Relaxed crystal structures

FeGe (F-43m), no spin, relaxed in r2SCAN:
{"group": "F-43m", "cell": {"a": 5.241}, "sites": [["Fe", "4a", 0, 0, 0], ["Ge", "4c", 0.25, 0.25, 0.25]]}

FeGa3 (P63/mmc), relaxed in r2SCAN:
{"group": "P6_3/mmc", "cell": {"a": 4.145, "c": 7.882}, "sites": [["Fe", "2c", "1/3", "2/3", 0.25], ["Ga", "2b", 0, 0, 0.25], ["Ga", "4f", "1/3", "2/3", 0.5739]]}

FeGa3 (P2/c), relaxed in r2SCAN:
{"group": "P2/c", "cell": {"a": 4.841, "b": 4.063, "c": 6.828, "beta": 90.04}, "sites": [["Fe", "2e", 0, 0.2229, 0.25], ["Ga", "2f", 0.5, 0.2264, 0.25], ["Ga", "4g", 0.1859, 0.2768, 0.9129]]}

FeGaGe2 (C2/m), relaxed in r2SCAN:
{"group": "C2/m", "cell": {"a": 7.425, "b": 4.442, "c": 8.502, "beta": 108.45}, "sites": [["Fe", "4i", 0.0991, 0, 0.287], ["Ga", "4i", 0.4296, 0, 0.2646], ["Ge", "4i", 0.1567, 0, 0.9798], ["Ge", "4i", 0.1928, 0, 0.5983]]}

FeGa2Ge (Cmc21), relaxed in r2SCAN:
{"group": "Cmc2_1", "cell": {"a": 3.312, "b": 8.883, "c": 8.006}, "sites": [["Fe", "4a", 0, 0.2283, 0], ["Ga", "4a", 0, 0.0529, 0.4985], ["Ga", "4a", 0, 0.3676, 0.708], ["Ge", "4a", 0, 0.3507, 0.2932]]}

FeGa2Ge (Cmcm), relaxed in r2SCAN:
{"group": "Cmcm", "cell": {"a": 4.52, "b": 6.804, "c": 7.96}, "sites": [["Fe", "4c", 0, 0.1514, 0.25], ["Ga", "8f", 0, 0.1734, 0.5712], ["Ge", "4c", 0, 0.5019, 0.25]]}

FeGa4 (I-43d), relaxed in r2SCAN:
{"group": "I-43d", "cell": {"a": 10.234}, "sites": [["Fe", "12a", 0.375, 0, 0.25], ["Ga", "48e", 0.1723, 0.1826, 0.8899]]}
